Relaxed structures: Cmc21 WP2(010) on Pm-3m YAg(100)

5 cells of WP2(010) on 6 of YAg(100), with [201] along [012]; the film is strained by +1.8% and −2.6% in the plane and +0.2% along its normal. The learned potential PET-MAD placed the film on the substrate, for up to three pairs of terminations. DFT then relaxed up to 6 Å on each side of the interface, with the rest of the substrate held and the rest of the film rigid, and the same atoms of each slab alone.

The interface (24 Ag, 60 P, 30 W and 24 Y atoms), relaxed in r2SCAN+rVV10:
138
Lattice="3.61 7.22 0 -7.22 7.22 0 0 0 43.2" pbc="T T F"
Ag -1.803 1.807 6.558
Ag -5.413 5.417 6.558
Ag -1.803 5.417 6.558
Ag 1.807 5.417 6.558
Ag -5.413 9.027 6.558
Ag -1.803 9.027 6.558
Y 0 3.607 8.268
Y -3.61 7.218 8.268
Y 0 7.217 8.268
Y 3.61 7.217 8.268
Y -3.61 10.828 8.268
Y 0 10.827 8.268
Ag -1.802 1.808 10.092
Ag -5.412 5.418 10.092
Ag -1.802 5.418 10.092
Ag 1.808 5.418 10.092
Ag -5.412 9.028 10.092
Ag -1.802 9.028 10.092
Y 0 0 11.876
Y -3.61 3.61 11.876
Y 0 3.61 11.876
Y -3.61 7.22 11.876
Y 0 7.22 11.876
Y -3.61 10.83 11.876
Ag -1.805 1.805 13.681
Ag -5.415 5.415 13.681
Ag -1.805 5.415 13.681
Ag 1.805 5.415 13.681
Ag -5.415 9.025 13.681
Ag -1.805 9.025 13.681
Y 0.028 3.587 15.398
Y -3.678 7.251 15.432
Y -3.556 3.622 15.493
Y -0.098 7.151 15.539
Y 3.573 7.249 15.509
Y -3.531 10.863 15.555
Ag -1.913 5.369 17.228
Ag 1.812 5.377 17.2
Ag -5.301 9.212 17.217
Ag 1.46 8.849 17.341
Ag -1.709 12.526 17.309
Ag -1.57 9.207 17.365
Y -0.272 3.45 18.769
Y -3.387 7.352 18.876
Y -6.928 7.284 18.986
Y 0.093 6.902 19.414
Y -3.76 10.94 19.402
Y -3.78 3.828 19.61
P 1.674 9.043 20.156
P -1.955 8.963 20.683
P 0.193 4.661 21.043
P 2.848 5.988 20.986
P -5.026 7.527 20.974
W -2.929 7.005 22.148
W 0.08 8.576 22.146
W -0.769 2.699 22.177
P -3.458 4.545 22.229
P -2.796 10.408 22.213
W -2.194 12.784 22.206
P -0.611 6.242 22.298
P -5.737 9.025 22.322
W -5.025 11.35 22.337
P 2.262 7.515 22.419
P -2.422 2.506 23.949
P -4.591 6.796 23.947
P -1.738 8.261 23.915
P 0.44 3.961 24.018
P -3.843 12.614 24.037
W -1.815 4.894 24.142
W -1.104 10.649 24.138
W 1.075 6.338 24.218
W -6.863 7.76 24.204
W -3.985 9.198 24.151
P 1.166 2.538 25.438
P -3.889 5.417 25.418
P -1.026 6.894 25.41
P 1.879 8.34 25.431
P -3.154 11.178 25.437
P -1.373 4.015 26.487
P 1.515 5.459 26.487
P -6.427 6.903 26.487
P -3.539 8.347 26.487
P -0.651 9.791 26.487
W 0.705 3.437 27.715
W -4.349 6.325 27.715
W -1.461 7.769 27.715
W 1.427 9.213 27.715
W -3.627 12.101 27.715
P 0.088 1.055 27.967
P -2.078 5.387 27.967
P 0.81 6.831 27.967
P -4.244 9.719 27.967
P -1.356 11.163 27.967
P -0.995 3.22 29.52
P 1.893 4.664 29.52
P -6.049 6.108 29.52
P -3.161 7.552 29.52
P -0.273 8.996 29.52
W -3.265 4.16 29.772
W -0.377 5.604 29.772
W 2.511 7.048 29.772
W -5.431 8.492 29.772
W -2.543 9.936 29.772
P -0.286 1.85 31.001
P -2.452 6.182 31.001
P 0.436 7.626 31.001
P -4.618 10.514 31.001
P -1.73 11.958 31.001
P -2.805 3.264 32.064
P 0.083 4.708 32.064
P 2.971 6.152 32.064
P -4.971 7.596 32.064
P -2.083 9.04 32.064
W -0.73 2.725 33.327
W -2.896 7.057 33.327
W -0.008 8.501 33.327
W -5.062 11.389 33.327
W -2.174 12.833 33.327
P -3.513 4.684 33.489
P -0.625 6.128 33.489
P 2.263 7.572 33.489
P -5.679 9.016 33.489
P -2.791 10.46 33.489
W -1.819 4.909 35.217
W 1.069 6.353 35.217
W -6.873 7.797 35.217
W -3.985 9.241 35.217
W -1.097 10.685 35.217
P -2.415 2.482 35.261
P 0.473 3.926 35.261
P -4.581 6.814 35.261
P -1.693 8.258 35.261
P -3.859 12.59 35.261
P -3.812 5.284 36.656
P -0.924 6.728 36.656
P 1.964 8.172 36.656
P -5.978 9.616 36.656
P -3.09 11.06 36.656

The strained slab of Cmc21 WP2(010) alone (60 P and 30 W atoms), relaxed in r2SCAN+rVV10:
90
Lattice="3.61 7.22 0 -7.22 7.22 0 0 0 30.24" pbc="T T F"
P -2.77 3.171 7.187
P 0.118 4.615 7.187
P 3.006 6.059 7.187
P -4.936 7.503 7.187
P -2.048 8.947 7.187
W -0.759 2.751 8.594
W -2.925 7.083 8.594
W -0.037 8.527 8.594
W -5.091 11.415 8.594
W -2.203 12.859 8.594
P -3.508 4.631 8.675
P -0.62 6.075 8.675
P 2.268 7.519 8.675
P -5.674 8.963 8.675
P -2.786 10.407 8.675
P -2.43 2.478 10.359
P 0.458 3.922 10.359
P -4.596 6.81 10.359
P -1.708 8.254 10.359
P -3.874 12.586 10.359
W -1.814 4.866 10.541
W 1.074 6.31 10.541
W -6.868 7.754 10.541
W -3.98 9.198 10.541
W -1.092 10.642 10.541
P 1.157 2.531 11.807
P -3.898 5.42 11.807
P -1.009 6.864 11.807
P 1.879 8.307 11.807
P -3.175 11.195 11.807
P -1.381 4.011 12.864
P 1.507 5.455 12.864
P -6.435 6.899 12.864
P -3.547 8.343 12.864
P -0.659 9.787 12.864
W 0.697 3.433 14.091
W -4.357 6.321 14.091
W -1.469 7.765 14.091
W 1.419 9.209 14.091
W -3.635 12.097 14.091
P 0.08 1.051 14.344
P -2.086 5.383 14.344
P 0.802 6.827 14.344
P -4.252 9.715 14.344
P -1.364 11.159 14.344
P -1.003 3.216 15.897
P 1.885 4.66 15.897
P -6.057 6.104 15.897
P -3.169 7.548 15.897
P -0.281 8.992 15.897
W -3.273 4.156 16.149
W -0.385 5.6 16.149
W 2.503 7.044 16.149
W -5.439 8.488 16.149
W -2.551 9.932 16.149
P -0.294 1.847 17.378
P -2.46 6.179 17.378
P 0.428 7.623 17.378
P -4.626 10.511 17.378
P -1.738 11.955 17.378
P -2.813 3.26 18.441
P 0.075 4.704 18.441
P 2.963 6.148 18.441
P -4.979 7.592 18.441
P -2.091 9.036 18.441
W -0.738 2.722 19.704
W -2.904 7.054 19.704
W -0.016 8.498 19.704
W -5.07 11.386 19.704
W -2.182 12.83 19.704
P -3.521 4.68 19.866
P -0.633 6.124 19.866
P 2.255 7.568 19.866
P -5.687 9.012 19.866
P -2.799 10.456 19.866
P -2.423 2.478 21.638
P 0.465 3.922 21.638
W -1.828 4.905 21.593
W 1.061 6.349 21.593
P -4.589 6.81 21.638
W -6.882 7.793 21.593
P -1.701 8.254 21.638
W -3.994 9.237 21.593
W -1.106 10.681 21.593
P -3.867 12.586 21.638
P -3.82 5.281 23.033
P -0.932 6.725 23.033
P 1.956 8.169 23.033
P -5.986 9.613 23.033
P -3.098 11.057 23.033
